Relaxed structures from a DFT study of S on C's site at the single Shockley stacking fault (4,2) on (0001) in SiC (P63mc)

They can include metastable forms and reference structures, such as a clean host or a free molecule. Learned potentials proposed many of the starting structures, and made any amorphous part.

A guest at one site (C143SSi144), relaxed in r2SCAN:
288
Lattice="9.2357 -5.3322 0 0 10.6644 0 -1.5393 -0.8887 30.214" pbc="T T T"
Si 4.62 -2.666 0.006
Si 7.699 -2.666 0.006
Si 0.002 0.001 0.006
Si 3.081 0.001 0.006
Si 6.159 0 0.006
Si 1.541 2.667 0.006
Si 4.62 2.667 0.006
Si 7.698 2.667 0.006
Si 0.002 5.333 0.006
Si 3.081 5.333 0.006
Si 6.159 5.333 0.006
Si 1.541 7.999 0.006
C 4.62 -2.666 1.895
C 7.698 -2.666 1.895
C 0.002 0 1.895
C 3.081 0.001 1.895
C 6.159 0 1.895
C 1.541 2.667 1.895
C 4.62 2.667 1.895
C 7.698 2.667 1.895
C 0.002 5.333 1.895
C 3.08 5.333 1.895
C 6.159 5.333 1.895
C 1.541 7.999 1.895
Si 6.159 -3.554 2.522
Si 1.541 -0.888 2.521
Si 4.62 -0.888 2.521
Si 7.698 -0.888 2.521
Si 0.002 1.778 2.521
Si 3.081 1.778 2.522
Si 6.159 1.778 2.521
Si 1.541 4.444 2.521
Si 4.62 4.444 2.521
Si 7.698 4.444 2.521
Si 0.002 7.11 2.522
Si 3.081 7.11 2.521
C 6.159 -3.554 4.405
C 1.541 -0.888 4.405
C 4.62 -0.888 4.404
C 7.698 -0.888 4.404
C 0.002 1.778 4.405
C 3.081 1.778 4.405
C 6.159 1.778 4.404
C 1.541 4.444 4.404
C 4.62 4.444 4.404
C 7.698 4.444 4.405
C 0.002 7.11 4.405
C 3.08 7.11 4.404
Si 7.698 -4.443 5.033
Si 3.081 -1.777 5.031
Si 6.159 -1.777 5.033
Si 1.541 0.889 5.033
Si 4.62 0.889 5.033
Si 7.698 0.889 5.032
Si 0.002 3.556 5.031
Si 3.08 3.556 5.033
Si 6.159 3.555 5.031
Si 1.542 6.221 5.033
Si 4.619 6.221 5.032
Si 0.002 8.888 5.033
C 7.698 -4.443 6.916
C 3.081 -1.778 6.914
C 6.159 -1.776 6.916
C 1.541 0.889 6.916
C 4.62 0.889 6.916
C 7.697 0.889 6.916
C 0.002 3.556 6.914
C 3.08 3.556 6.916
C 6.158 3.555 6.914
C 1.542 6.221 6.916
C 4.619 6.221 6.916
C 0.002 8.887 6.916
Si 4.621 -2.666 7.548
Si 7.699 -2.664 7.547
Si 0.002 0 7.55
Si 3.081 -0.001 7.547
Si 1.541 2.668 7.547
Si 4.618 2.666 7.548
Si 7.697 2.666 7.547
Si 0.002 5.334 7.548
Si 6.158 5.331 7.547
Si 1.543 7.998 7.547
Si 6.159 0 7.551
Si 3.08 5.333 7.551
C 4.623 -2.668 9.437
C 7.7 -2.662 9.435
C 0.002 0 9.44
C 3.083 -0.003 9.436
C 6.159 0 9.442
C 1.54 2.67 9.436
C 4.616 2.665 9.437
C 7.694 2.666 9.435
C 0.002 5.336 9.437
C 3.08 5.333 9.442
C 6.157 5.33 9.435
C 1.545 7.998 9.435
Si 7.692 -4.439 10.058
Si 3.085 -1.78 10.061
Si 6.16 -1.779 10.067
Si 1.547 0.892 10.057
Si 4.618 0.889 10.066
Si 7.699 0.891 10.066
Si 0.002 3.56 10.061
Si 3.079 3.554 10.066
Si 6.154 3.553 10.06
Si 1.54 6.223 10.067
Si 4.622 6.221 10.067
Si 0.002 8.88 10.058
C 7.686 -4.436 11.939
C 3.086 -1.781 11.944
C 1.554 0.896 11.938
C 0.001 3.562 11.944
C 6.153 3.552 11.943
C 0.002 8.873 11.939
C 6.159 -1.777 11.954
C 4.619 0.888 11.954
C 7.697 0.889 11.954
C 3.08 3.555 11.954
C 1.541 6.221 11.954
C 4.62 6.22 11.954
Si 6.155 -3.552 12.572
Si 1.536 -0.885 12.551
Si 4.623 -0.888 12.577
Si 7.695 -0.886 12.577
Si 0.002 1.772 12.551
Si 3.084 1.78 12.573
Si 6.158 1.775 12.577
Si 1.543 4.446 12.577
Si 4.617 4.445 12.577
Si 7.703 4.447 12.55
Si 0.002 7.106 12.572
Si 3.081 7.106 12.577
C 1.582 -0.913 14.448
C 0.001 1.825 14.448
C 7.657 4.42 14.448
C 6.159 -3.554 14.476
C 4.624 -0.888 14.47
C 7.696 -0.884 14.471
C 3.079 1.777 14.477
C 6.157 1.775 14.471
C 1.543 4.448 14.47
C 4.616 4.443 14.471
C 0.002 7.11 14.476
C 3.083 7.105 14.471
Si 0.002 0 14.642
Si 4.61 -2.66 15.096
Si 7.697 -2.651 15.09
Si 3.093 -0.006 15.09
Si 6.159 0.001 15.081
Si 1.542 2.68 15.09
Si 4.628 2.671 15.096
Si 7.689 2.659 15.089
Si 0.002 5.321 15.096
Si 3.081 5.333 15.081
Si 6.148 5.328 15.089
Si 1.553 7.991 15.09
S 0 -0.001 16.941
C 4.613 -2.662 16.995
C 7.683 -2.635 16.992
C 3.113 0 16.993
C 6.158 0 16.987
C 7.681 2.639 16.991
C 1.557 2.695 16.993
C 4.627 2.671 16.994
C 0.002 5.325 16.995
C 3.08 5.332 16.987
C 6.126 5.332 16.991
C 1.56 7.97 16.992
Si 3.084 -1.778 17.621
Si 6.137 -1.761 17.628
Si 4.646 0.9 17.628
Si 7.695 0.862 17.628
Si 0.003 3.558 17.621
Si 3.103 3.572 17.628
Si 6.157 3.554 17.622
Si 1.544 6.194 17.628
Si 4.595 6.232 17.628
Si 7.46 -4.304 17.718
Si 1.775 1.024 17.718
Si 0.004 8.612 17.718
C 3.079 -1.775 19.525
C 6.156 -1.771 19.528
C 4.626 0.89 19.528
C 7.696 0.884 19.528
C 0.003 3.553 19.525
C 3.085 3.56 19.528
C 6.162 3.557 19.526
C 1.545 6.216 19.528
C 4.614 6.222 19.528
C 7.681 -4.432 19.553
C 1.559 0.899 19.553
C 0.003 8.867 19.553
Si 0.002 0.001 20.149
Si 4.62 -2.665 20.154
Si 7.695 -2.645 20.17
Si 3.1 -0.006 20.17
Si 6.16 0.001 20.16
Si 1.545 2.687 20.17
Si 4.621 2.667 20.154
Si 7.684 2.654 20.17
Si 0.003 5.332 20.154
Si 3.081 5.333 20.16
Si 6.141 5.326 20.17
Si 1.557 7.986 20.17
C 4.62 -2.665 22.041
C 7.699 -2.661 22.048
C 0.003 0.001 22.034
C 3.085 -0.001 22.048
C 6.16 0.001 22.047
C 1.542 2.671 22.048
C 4.62 2.667 22.041
C 7.696 2.665 22.048
C 0.003 5.333 22.041
C 3.081 5.333 22.047
C 6.156 5.331 22.048
C 1.545 7.997 22.048
Si 6.158 -3.553 22.677
Si 1.543 -0.889 22.676
Si 4.623 -0.89 22.68
Si 7.699 -0.884 22.68
Si 0.003 1.78 22.676
Si 3.083 1.779 22.677
Si 6.156 1.777 22.681
Si 1.541 4.448 22.68
Si 4.617 4.442 22.681
Si 7.697 4.443 22.676
Si 0.003 7.108 22.677
Si 3.085 7.109 22.68
C 6.159 -3.554 24.566
C 1.541 -0.888 24.565
C 4.621 -0.889 24.568
C 7.699 -0.887 24.568
C 0.002 1.777 24.565
C 3.081 1.778 24.566
C 6.158 1.778 24.568
C 1.541 4.445 24.568
C 4.62 4.443 24.568
C 7.7 4.445 24.565
C 0.002 7.11 24.566
C 3.082 7.11 24.568
Si 4.621 -2.666 25.195
Si 7.699 -2.665 25.193
Si 0.002 0.001 25.192
Si 3.081 0 25.193
Si 6.16 0.001 25.195
Si 1.542 2.667 25.193
Si 4.62 2.667 25.195
Si 7.699 2.667 25.193
Si 0.002 5.333 25.195
Si 3.081 5.333 25.195
Si 6.159 5.333 25.193
Si 1.542 7.999 25.193
C 4.62 -2.666 27.077
C 7.699 -2.666 27.076
C 0.002 0.001 27.076
C 3.081 0.001 27.076
C 6.159 0.001 27.077
C 1.541 2.667 27.076
C 4.62 2.667 27.077
C 7.699 2.667 27.076
C 0.002 5.333 27.077
C 3.081 5.333 27.077
C 6.16 5.333 27.076
C 1.541 7.999 27.076
Si 7.699 -4.443 27.704
Si 3.081 -1.777 27.704
Si 6.16 -1.777 27.705
Si 1.542 0.889 27.704
Si 4.62 0.889 27.705
Si 7.699 0.89 27.705
Si 0.002 3.555 27.704
Si 3.081 3.555 27.705
Si 6.159 3.555 27.704
Si 1.542 6.222 27.705
Si 4.62 6.221 27.705
Si 0.002 8.888 27.704
C 7.699 -4.443 29.587
C 3.081 -1.777 29.587
C 6.16 -1.777 29.588
C 1.541 0.889 29.587
C 4.62 0.889 29.588
C 7.699 0.89 29.588
C 0.002 3.555 29.587
C 3.081 3.555 29.588
C 6.159 3.555 29.587
C 1.541 6.222 29.588
C 4.62 6.221 29.588
C 0.002 8.888 29.587

A guest at one site (C143SSi144), relaxed in r2SCAN:
288
Lattice="9.2357 -5.3322 0 0 10.6644 0 -1.5393 -0.8887 30.214" pbc="T T T"
Si 4.619 -2.668 0.006
Si 7.698 -2.668 0.006
Si 0.001 -0.002 0.006
Si 3.08 -0.002 0.006
Si 6.159 -0.002 0.006
Si 1.541 2.664 0.006
Si 4.619 2.664 0.006
Si 7.698 2.664 0.006
Si 0.001 5.33 0.006
Si 3.08 5.33 0.006
Si 6.158 5.33 0.006
Si 1.541 7.997 0.006
C 4.62 -2.668 1.895
C 7.699 -2.668 1.895
C 0.002 -0.002 1.895
C 3.081 -0.002 1.895
C 6.159 -0.002 1.895
C 1.541 2.664 1.895
C 4.62 2.664 1.895
C 7.698 2.664 1.895
C 0.002 5.331 1.895
C 3.081 5.331 1.895
C 6.159 5.331 1.895
C 1.541 7.997 1.895
Si 6.16 -3.556 2.521
Si 1.542 -0.89 2.521
Si 4.62 -0.89 2.521
Si 7.699 -0.89 2.521
Si 0.002 1.776 2.521
Si 3.081 1.776 2.521
Si 6.159 1.776 2.521
Si 1.542 4.442 2.521
Si 4.62 4.442 2.521
Si 7.699 4.442 2.521
Si 0.002 7.108 2.521
Si 3.081 7.108 2.521
C 6.161 -3.555 4.405
C 1.543 -0.889 4.405
C 4.622 -0.889 4.404
C 7.7 -0.889 4.405
C 0.004 1.777 4.405
C 3.082 1.777 4.405
C 6.161 1.777 4.405
C 1.543 4.443 4.404
C 4.621 4.443 4.405
C 7.7 4.443 4.405
C 0.004 7.109 4.405
C 3.082 7.109 4.405
Si 7.7 -4.444 5.032
Si 3.083 -1.778 5.032
Si 6.161 -1.778 5.032
Si 1.543 0.888 5.033
Si 4.622 0.888 5.032
Si 7.7 0.888 5.033
Si 0.004 3.555 5.032
Si 3.082 3.554 5.032
Si 6.161 3.554 5.032
Si 1.543 6.22 5.032
Si 4.622 6.22 5.033
Si 0.004 8.886 5.032
C 7.701 -4.443 6.916
C 3.084 -1.778 6.916
C 6.162 -1.777 6.916
C 1.544 0.889 6.917
C 4.623 0.889 6.916
C 7.701 0.889 6.917
C 0.005 3.556 6.916
C 3.083 3.556 6.916
C 6.161 3.555 6.916
C 1.545 6.221 6.916
C 4.622 6.221 6.917
C 0.005 8.887 6.916
Si 4.624 -2.666 7.548
Si 7.701 -2.665 7.548
Si 0.005 0 7.548
Si 3.085 0 7.548
Si 1.545 2.668 7.548
Si 4.622 2.666 7.548
Si 7.701 2.666 7.548
Si 0.005 5.334 7.548
Si 6.162 5.332 7.548
Si 1.545 7.998 7.548
Si 6.162 0 7.55
Si 3.084 5.333 7.55
C 4.628 -2.666 9.438
C 7.704 -2.663 9.438
C 0.006 0.001 9.439
C 3.087 0 9.438
C 6.163 0.001 9.441
C 1.546 2.67 9.438
C 4.621 2.666 9.437
C 7.701 2.668 9.439
C 0.007 5.338 9.438
C 3.085 5.334 9.441
C 6.163 5.332 9.439
C 1.548 7.999 9.438
Si 7.701 -4.44 10.059
Si 3.089 -1.779 10.059
Si 6.166 -1.776 10.067
Si 1.548 0.891 10.059
Si 4.624 0.891 10.067
Si 7.702 0.891 10.067
Si 0.006 3.561 10.059
Si 3.085 3.556 10.067
Si 6.158 3.553 10.059
Si 1.547 6.224 10.067
Si 4.624 6.222 10.067
Si 0.008 8.886 10.059
C 7.699 -4.439 11.947
C 3.094 -1.782 11.943
C 1.549 0.892 11.945
C 0.006 3.568 11.943
C 6.152 3.55 11.944
C 0.006 8.884 11.947
C 6.165 -1.776 11.955
C 4.623 0.89 11.955
C 7.701 0.891 11.954
C 3.084 3.556 11.955
C 1.546 6.225 11.955
C 4.624 6.221 11.954
Si 1.56 -0.893 12.54
Si 0.008 1.795 12.54
Si 7.686 4.436 12.544
Si 6.157 -3.553 12.577
Si 4.626 -0.888 12.579
Si 7.701 -0.882 12.577
Si 3.084 1.779 12.576
Si 6.163 1.775 12.577
Si 1.545 4.447 12.579
Si 4.62 4.447 12.577
Si 0.002 7.106 12.577
Si 3.088 7.108 12.577
C 1.567 -0.901 14.444
C 0.004 1.805 14.444
C 7.677 4.431 14.444
C 6.157 -3.553 14.473
C 4.623 -0.888 14.47
C 7.699 -0.888 14.472
C 3.086 1.78 14.473
C 6.16 1.776 14.471
C 1.543 4.446 14.47
C 4.62 4.445 14.472
C 0.003 7.106 14.473
C 3.082 7.11 14.471
Si 0.001 -0.001 14.771
Si 4.615 -2.659 15.092
Si 7.686 -2.659 15.088
Si 3.098 0.006 15.08
Si 6.156 -0.002 15.086
Si 1.555 2.678 15.08
Si 4.626 2.669 15.099
Si 7.698 2.655 15.081
Si 0.006 5.324 15.092
Si 3.078 5.331 15.086
Si 6.15 5.337 15.081
Si 1.542 7.984 15.088
C 4.61 -2.664 16.993
C 7.681 -2.638 16.99
S 0.001 -0.001 16.973
C 3.111 -0.004 16.987
C 6.156 -0.002 16.986
C 7.675 2.636 16.989
C 1.553 2.695 16.987
C 4.623 2.668 16.995
C -0.001 5.323 16.993
C 3.078 5.331 16.985
C 6.121 5.327 16.989
C 1.557 7.97 16.99
Si 3.079 -1.783 17.629
Si 6.133 -1.758 17.622
Si 4.647 0.897 17.621
Si 7.686 0.854 17.627
Si 6.148 3.548 17.629
Si -0.004 3.557 17.629
Si 3.101 3.574 17.622
Si 1.545 6.189 17.622
Si 4.584 6.228 17.627
Si 7.452 -4.307 17.713
Si 1.782 1.028 17.717
Si -0.003 8.605 17.714
C 7.671 -4.438 19.548
C 3.071 -1.781 19.527
C 6.147 -1.778 19.524
C 1.552 0.895 19.549
C 4.616 0.884 19.524
C 7.688 0.879 19.526
C -0.006 3.548 19.527
C 3.074 3.554 19.524
C 6.152 3.551 19.527
C 1.534 6.211 19.524
C 4.606 6.217 19.526
C -0.007 8.861 19.548
Si -0.006 -0.004 20.147
Si 4.612 -2.671 20.154
Si 7.687 -2.649 20.17
Si 3.092 -0.012 20.171
Si 6.151 -0.005 20.158
Si 7.674 2.648 20.171
Si 1.537 2.683 20.171
Si 4.611 2.661 20.153
Si -0.006 5.328 20.154
Si 3.072 5.328 20.158
Si 6.131 5.32 20.171
Si 1.55 7.98 20.17
C 4.615 -2.669 22.041
C 7.692 -2.666 22.047
C -0.004 -0.003 22.029
C 3.079 -0.004 22.048
C 6.153 -0.003 22.044
C 1.537 2.667 22.048
C 4.614 2.663 22.04
C 7.69 2.66 22.048
C -0.003 5.329 22.041
C 3.075 5.329 22.044
C 6.15 5.328 22.048
C 1.538 7.993 22.047
Si 6.152 -3.557 22.678
Si 1.538 -0.893 22.675
Si 4.618 -0.894 22.681
Si 7.694 -0.888 22.68
Si -0.003 1.776 22.675
Si 3.078 1.775 22.678
Si 6.15 1.772 22.68
Si 1.536 4.444 22.681
Si 4.611 4.438 22.68
Si 7.692 4.439 22.676
Si -0.003 7.104 22.678
Si 3.079 7.105 22.68
C 6.156 -3.557 24.566
C 1.537 -0.891 24.563
C 4.617 -0.892 24.568
C 7.696 -0.89 24.567
C -0.001 1.774 24.563
C 3.078 1.775 24.566
C 6.155 1.775 24.567
C 1.538 4.442 24.568
C 4.616 4.44 24.567
C 7.696 4.442 24.563
C -0.001 7.107 24.566
C 3.078 7.107 24.567
Si 4.617 -2.669 25.195
Si 7.695 -2.668 25.193
Si -0.001 -0.002 25.192
Si 3.078 -0.002 25.192
Si 6.156 -0.002 25.195
Si 1.538 2.664 25.192
Si 4.616 2.663 25.195
Si 7.695 2.664 25.192
Si -0.001 5.33 25.195
Si 3.077 5.33 25.195
Si 6.156 5.33 25.192
Si 1.538 7.996 25.193
C 4.618 -2.669 27.077
C 7.697 -2.669 27.075
C 0 -0.002 27.075
C 3.078 -0.002 27.075
C 6.157 -0.002 27.077
C 1.539 2.664 27.075
C 4.618 2.664 27.077
C 7.696 2.664 27.075
C 0 5.33 27.077
C 3.079 5.33 27.077
C 6.157 5.33 27.075
C 1.539 7.996 27.075
Si 7.697 -4.446 27.703
Si 3.079 -1.78 27.704
Si 6.158 -1.78 27.704
Si 1.539 0.886 27.704
Si 4.618 0.886 27.704
Si 7.696 0.887 27.705
Si 0 3.553 27.704
Si 3.079 3.553 27.704
Si 6.157 3.552 27.704
Si 1.54 6.219 27.704
Si 4.618 6.218 27.705
Si 0 8.885 27.703
C 7.698 -4.445 29.587
C 3.08 -1.779 29.587
C 6.159 -1.779 29.587
C 1.54 0.887 29.587
C 4.619 0.887 29.587
C 7.698 0.887 29.587
C 0.001 3.553 29.587
C 3.08 3.553 29.587
C 6.158 3.553 29.587
C 1.541 6.219 29.587
C 4.619 6.219 29.587
C 0.001 8.885 29.587

A guest at one site (C143SSi144), relaxed in r2SCAN:
288
Lattice="9.2357 -5.3322 0 0 10.6644 0 -1.5393 -0.8887 30.214" pbc="T T T"
Si 7.697 -2.668 -0.002
Si 3.079 -0.001 -0.002
Si 6.157 -0.002 -0.002
Si 1.54 2.664 -0.002
Si 4.618 2.665 -0.002
Si 7.697 2.664 -0.002
Si 0 5.331 -0.002
Si 3.079 5.331 -0.002
Si 6.157 5.331 -0.002
Si 1.54 7.997 -0.002
Si 4.618 7.997 -0.002
Si 0 10.663 -0.002
C 4.618 -2.668 1.89
C 7.696 -2.668 1.89
C 0 -0.002 1.89
C 3.079 -0.002 1.891
C 6.157 -0.002 1.89
C 1.539 2.664 1.891
C 4.618 2.664 1.891
C 7.696 2.664 1.89
C 0 5.33 1.89
C 3.079 5.33 1.89
C 6.157 5.33 1.89
C 1.539 7.997 1.89
Si 6.157 -3.557 2.513
Si 1.539 -0.891 2.514
Si 4.618 -0.891 2.514
Si 7.696 -0.89 2.514
Si 0 1.776 2.514
Si 3.079 1.776 2.514
Si 6.157 1.776 2.514
Si 1.539 4.442 2.514
Si 4.618 4.442 2.514
Si 7.697 4.442 2.514
Si 0 7.108 2.513
Si 3.079 7.108 2.514
C 6.157 -3.557 4.4
C 1.539 -0.891 4.4
C 4.618 -0.891 4.4
C 7.696 -0.89 4.4
C -0.001 1.776 4.4
C 3.078 1.776 4.401
C 6.157 1.776 4.4
C 1.539 4.442 4.4
C 4.618 4.442 4.4
C 7.697 4.442 4.4
C 0 7.108 4.4
C 3.078 7.107 4.4
Si 7.696 -4.445 5.026
Si 3.078 -1.78 5.025
Si 6.157 -1.78 5.026
Si 1.538 0.886 5.026
Si 4.618 0.886 5.026
Si 7.697 0.887 5.026
Si -0.001 3.553 5.025
Si 3.078 3.554 5.026
Si 6.158 3.553 5.025
Si 1.539 6.219 5.026
Si 4.618 6.219 5.026
Si 0 8.884 5.026
C 7.694 -4.445 6.912
C 3.078 -1.781 6.91
C 6.157 -1.781 6.912
C 1.537 0.886 6.913
C 4.619 0.886 6.913
C 7.697 0.887 6.912
C -0.002 3.554 6.91
C 3.078 3.554 6.913
C 6.158 3.554 6.911
C 1.538 6.22 6.912
C 4.618 6.22 6.912
C -0.001 8.884 6.912
Si 4.617 -2.668 7.545
Si 7.696 -2.668 7.545
Si -0.005 -0.005 7.54
Si 3.078 -0.006 7.539
Si 6.161 -0.005 7.541
Si 1.536 2.666 7.539
Si 4.62 2.666 7.539
Si 7.695 2.664 7.545
Si 0 5.33 7.545
Si 3.078 5.335 7.541
Si 6.156 5.33 7.545
Si 1.539 7.997 7.545
C 4.617 -2.667 9.439
C 7.697 -2.669 9.438
C -0.01 -0.007 9.431
C 3.078 -0.007 9.431
C 6.165 -0.008 9.431
C 1.534 2.667 9.431
C 4.621 2.666 9.431
C 7.694 2.663 9.439
C 0.001 5.329 9.439
C 3.078 5.34 9.431
C 6.155 5.329 9.439
C 1.539 7.998 9.438
Si 1.529 0.881 10.032
Si 4.627 0.881 10.033
Si 3.078 3.564 10.033
Si 7.691 -4.445 10.065
Si 3.078 -1.782 10.066
Si 6.158 -1.785 10.065
Si 7.7 0.887 10.065
Si -0.003 3.554 10.066
Si 6.159 3.554 10.066
Si 1.535 6.223 10.065
Si 4.62 6.223 10.065
Si -0.002 8.88 10.065
C 1.518 0.875 11.928
C 4.637 0.875 11.929
C 3.077 3.576 11.929
C 7.693 -4.445 11.953
C 3.078 -1.782 11.958
C 6.158 -1.783 11.952
C 7.698 0.887 11.953
C -0.003 3.554 11.958
C 6.158 3.553 11.958
C 1.536 6.222 11.952
C 4.619 6.221 11.953
C -0.002 8.882 11.953
Si 3.077 1.775 12.287
Si 6.157 -3.557 12.581
Si 1.532 -0.9 12.579
Si 4.625 -0.901 12.58
Si 7.685 -0.885 12.588
Si -0.011 1.774 12.579
Si 6.169 1.774 12.58
Si 7.705 4.447 12.588
Si 1.534 4.454 12.58
Si 4.622 4.453 12.58
Si -0.001 7.108 12.581
Si 3.078 7.095 12.588
C 6.156 -3.557 14.476
C 1.515 -0.919 14.469
C 4.645 -0.92 14.468
C 7.689 -0.887 14.474
C -0.037 1.768 14.469
S 3.071 1.771 14.489
C 6.192 1.77 14.471
C 7.702 4.445 14.475
C 1.527 4.48 14.468
C 4.63 4.475 14.471
C -0.001 7.107 14.476
C 3.078 7.1 14.474
Si 4.615 -2.693 15.114
Si 7.675 -2.653 15.115
Si -0.005 -0.005 15.1
Si 6.163 -0.005 15.1
Si 7.719 2.678 15.113
Si -0.023 5.341 15.114
Si 3.079 5.337 15.1
Si 6.181 5.343 15.113
Si 1.542 7.971 15.114
Si 3.082 -0.327 15.216
Si 1.259 2.829 15.216
Si 4.881 2.816 15.213
C 4.622 -2.676 17.002
C 7.688 -2.666 17.002
C 0.002 -0.001 16.993
C 3.079 -0.016 17.032
C 6.157 -0.001 16.994
C 1.528 2.672 17.032
C 4.631 2.672 17.031
C 7.704 2.666 17.001
C -0.005 5.338 17.002
C 3.079 5.33 16.994
C 6.163 5.336 17.001
C 1.536 7.989 17.002
Si 7.695 -4.438 17.633
Si 3.08 -1.807 17.641
Si 6.154 -1.784 17.634
Si 1.535 0.884 17.638
Si 4.624 0.884 17.637
Si 7.699 0.894 17.634
Si -0.023 3.568 17.641
Si 3.08 3.56 17.637
Si 6.182 3.568 17.644
Si 1.533 6.219 17.634
Si 4.625 6.218 17.634
Si 0.006 8.881 17.633
C 7.7 -4.443 19.527
C 3.08 -1.786 19.532
C 6.156 -1.777 19.527
C 1.54 0.887 19.526
C 4.62 0.888 19.525
C 7.695 0.889 19.527
C -0.005 3.558 19.532
C 3.08 3.555 19.525
C 6.165 3.558 19.532
C 1.541 6.217 19.527
C 4.62 6.217 19.527
C 0.004 8.887 19.527
Si 3.08 -0.004 20.149
Si 1.539 2.667 20.149
Si 4.621 2.666 20.149
Si 4.62 -2.67 20.153
Si 7.695 -2.666 20.153
Si 0.001 -0.001 20.152
Si 6.159 -0.001 20.153
Si 7.701 2.666 20.153
Si -0.001 5.334 20.153
Si 3.08 5.332 20.153
Si 6.161 5.334 20.153
Si 1.54 7.994 20.153
C 4.62 -2.668 22.039
C 7.697 -2.667 22.039
C 0.001 -0.001 22.038
C 3.08 -0.002 22.035
C 6.158 -0.001 22.039
C 1.54 2.665 22.035
C 4.62 2.665 22.035
C 7.699 2.665 22.039
C 0.001 5.332 22.039
C 3.08 5.331 22.039
C 6.159 5.332 22.039
C 1.54 7.996 22.039
Si 6.158 -3.556 22.67
Si 1.541 -0.89 22.668
Si 4.619 -0.89 22.668
Si 7.697 -0.89 22.669
Si 0.001 1.777 22.668
Si 3.08 1.776 22.666
Si 6.159 1.777 22.668
Si 1.54 4.443 22.668
Si 4.619 4.443 22.668
Si 7.698 4.443 22.669
Si 0.001 7.109 22.67
Si 3.08 7.108 22.669
C 6.158 -3.556 24.562
C 1.541 -0.89 24.56
C 4.619 -0.89 24.56
C 7.697 -0.89 24.561
C 0.001 1.776 24.56
C 3.08 1.776 24.558
C 6.158 1.776 24.56
C 1.54 4.442 24.56
C 4.619 4.442 24.56
C 7.698 4.442 24.561
C 0.001 7.108 24.562
C 3.08 7.108 24.561
Si 4.619 -2.667 25.184
Si 7.697 -2.667 25.184
Si 0.001 -0.001 25.184
Si 3.079 -0.001 25.183
Si 6.158 -0.001 25.184
Si 1.54 2.665 25.183
Si 4.619 2.665 25.183
Si 7.697 2.665 25.184
Si 0.001 5.331 25.184
Si 3.079 5.331 25.184
Si 6.158 5.331 25.184
Si 1.54 7.997 25.184
C 4.618 -2.667 27.071
C 7.697 -2.667 27.071
C 0.001 -0.001 27.07
C 3.079 -0.001 27.07
C 6.158 -0.001 27.07
C 1.54 2.665 27.07
C 4.618 2.665 27.07
C 7.697 2.665 27.071
C 0.001 5.331 27.071
C 3.079 5.331 27.07
C 6.158 5.331 27.071
C 1.54 7.997 27.071
Si 7.697 -4.445 27.696
Si 3.079 -1.779 27.696
Si 6.158 -1.779 27.696
Si 1.54 0.887 27.696
Si 4.618 0.887 27.696
Si 7.697 0.887 27.696
Si 0.001 3.553 27.696
Si 3.079 3.553 27.696
Si 6.158 3.553 27.696
Si 1.54 6.22 27.696
Si 4.618 6.22 27.696
Si 0.001 8.886 27.696
C 7.697 -4.445 29.582
C 3.079 -1.779 29.582
C 6.158 -1.779 29.582
C 1.54 0.887 29.582
C 4.618 0.887 29.582
C 7.697 0.887 29.582
C 0.001 3.553 29.582
C 3.079 3.553 29.582
C 6.157 3.553 29.582
C 1.54 6.219 29.582
C 4.618 6.219 29.582
C 0 8.886 29.582
